Relaxed crystal structures

CuHgSeBr (Pmma), relaxed in r2SCAN+D4:
{"group": "Pmma", "cell": {"a": 9.939, "b": 4.269, "c": 9.667}, "sites": [["Hg", "2a", 0, 0, 0], ["Hg", "2e", 0.25, 0, 0.2852], ["Cu", "4j", 0.1089, 0.5, 0.72], ["Se", "4i", -0.0027, 0, 0.2593], ["Br", "2f", 0.25, 0.5, 0.514], ["Br", "2f", 0.25, 0.5, 0.9478]]}

HgCdSbBr (Pmma), relaxed in r2SCAN+D4:
{"group": "Pmma", "cell": {"a": 11.495, "b": 5.022, "c": 9.67}, "sites": [["Hg", "2a", 0, 0, 0], ["Hg", "2e", 0.25, 0, 0.2839], ["Cd", "4j", 0.0846, 0.5, 0.711], ["Sb", "4i", 0.0168, 0, 0.2785], ["Br", "2f", 0.25, 0.5, 0.5083], ["Br", "2f", 0.25, 0.5, 0.9205]]}

Hg2AsBr (Pmma), relaxed in r2SCAN+D4:
{"group": "Pmma", "cell": {"a": 10.602, "b": 4.743, "c": 9.794}, "sites": [["Hg", "2a", 0, 0, 0], ["Hg", "2e", 0.25, 0, 0.2735], ["Hg", "4j", 0.0637, 0.5, 0.7039], ["As", "4i", 0.0145, 0, 0.255], ["Br", "2f", 0.25, 0.5, 0.4967], ["Br", "2f", 0.25, 0.5, 0.9459]]}

Hg2SbBr (Pmma), relaxed in r2SCAN+D4:
{"group": "Pmma", "cell": {"a": 11.285, "b": 5.049, "c": 9.813}, "sites": [["Hg", "2a", 0, 0, 0], ["Hg", "2e", 0.25, 0, 0.2941], ["Hg", "4j", 0.0742, 0.5, 0.6988], ["Sb", "4i", 0.0127, 0, 0.2733], ["Br", "2f", 0.25, 0.5, 0.4908], ["Br", "2f", 0.25, 0.5, 0.9229]]}

Hg2AsCl (Pmma), relaxed in r2SCAN+D4:
{"group": "Pmma", "cell": {"a": 10.582, "b": 4.744, "c": 9.347}, "sites": [["Hg", "2a", 0, 0, 0], ["Hg", "2e", 0.25, 0, 0.2857], ["Hg", "4j", 0.0669, 0.5, 0.6986], ["As", "4i", 0.0142, 0, 0.2672], ["Cl", "2f", 0.25, 0.5, 0.4948], ["Cl", "2f", 0.25, 0.5, 0.9251]]}

Hg4As2ICl (Pmma), relaxed in r2SCAN+D4:
{"group": "Pmma", "cell": {"a": 10.508, "b": 4.726, "c": 10.406}, "sites": [["Hg", "2a", 0, 0, 0], ["Hg", "2e", 0.25, 0, 0.2588], ["Hg", "4j", 0.0686, 0.5, 0.7189], ["As", "4i", 0.0127, 0, 0.2396], ["I", "2f", 0.25, 0.5, 0.4994], ["Cl", "2f", 0.25, 0.5, 0.9289]]}

Hg4As2BrCl (Pmma), relaxed in r2SCAN+D4:
{"group": "Pmma", "cell": {"a": 10.633, "b": 4.745, "c": 9.368}, "sites": [["Hg", "2a", 0, 0, 0], ["Hg", "2e", 0.25, 0, 0.2853], ["Hg", "4j", 0.0637, 0.5, 0.6942], ["As", "4i", 0.0152, 0, 0.2668], ["Cl", "2f", 0.25, 0.5, 0.4958], ["Br", "2f", 0.25, 0.5, 0.9438]]}

Hg2AsCl (Pmma), relaxed in r2SCAN+D4:
{"group": "Pmma", "cell": {"a": 7.183, "b": 4.716, "c": 6.705}, "sites": [["Hg", "2a", 0, 0, 0], ["As", "2e", 0.25, 0, 0.261], ["Hg", "2f", 0.25, 0.5, 0.4007], ["Cl", "2f", 0.25, 0.5, 0.7923]]}

Hg2AsCl (P2/m), relaxed in r2SCAN+D4:
{"group": "P2/m", "cell": {"a": 7.238, "b": 4.699, "c": 6.69, "beta": 99.7}, "sites": [["Hg", "1a", 0, 0, 0], ["Hg", "1d", 0.5, 0, 0], ["As", "2m", 0.7908, 0, 0.2633], ["Hg", "2n", 0.7682, 0.5, 0.4037], ["Cl", "2n", 0.6963, 0.5, 0.7733]]}
